BeLa2Sb2S (P-6m2)

This crystal was built from BeLa2P2Se (P-6m2; itself a randomly generated crystal) by replacing P by Sb, then replacing Se by S.

How was it computed?
r2SCAN: meta-GGA DFT (our DFT code), gave the structure
HSE06: hybrid DFT (VASP), at the r2SCAN geometry
PBE: plane-wave DFT (our DFT code), relaxed for itself

Computing times, on virtual CPUs of a shared Intel Xeon (Granite Rapids) server
Method | k-points | One run
r2SCAN (our DFT code) | 6×6×2 | 59 s on 1 CPU
r2SCAN (VASP) | 6×6×2 | not given
PBE (our DFT code) | 6×6×2 | 30 s on 1 CPU
r2SCAN+rVV10 (our DFT code) | 6×6×2 | 41 s on 1 CPU
HSE06 (VASP) | 3×3×1 | not given
One run is the wall time to compute the 6-atom cell from scratch, at fixed geometry with those k-points, plus any analysis of its bands, orbitals and charges, which differs between methods.

A machine-learned potential finds that this structure, once disturbed, distorts and gains at least 215 meV per atom. The HSE06 k-mesh misses a band edge, which was reached by a step of 0.36 eV along the r2SCAN bands. The formation energy's elemental references include the S8 molecule.

Where are the atoms?
data_BeLa2Sb2S
_symmetry_space_group_name_H-M 'P-6m2'
_symmetry_Int_Tables_number 187
_cell_length_a 4.545
_cell_length_b 4.545
_cell_length_c 11.69
_cell_angle_alpha 90
_cell_angle_beta 90
_cell_angle_gamma 120
loop_
_atom_site_label
_atom_site_fract_x
_atom_site_fract_y
_atom_site_fract_z
Be1 0.6667 0.3333 0.5
Sb1 0.6667 0.3333 0.307
S1 0 0 0
La1 0.3333 0.6667 0.1625

What does the calculation predict?
Property | r2SCAN | HSE06 | PBE
Band gap (eV) | 0.51 | 0.80 | 0.22
Formation energy (eV/atom) | −0.871 | n/a | −0.652
Volume per atom (Å³) | 34.86 | n/a | 34.85
Harmonic-mean electron mass (m_e) | 0.583 | n/a | n/a
Harmonic-mean hole mass (m_e) | 0.53 | n/a | n/a

In r2SCAN the gap is indirect; the valence edge is mainly Sb p and La d; the conduction edge is mainly La d.

What is known of its stability?
At 0 K, PBE finds a vibration that is very soft or unstable.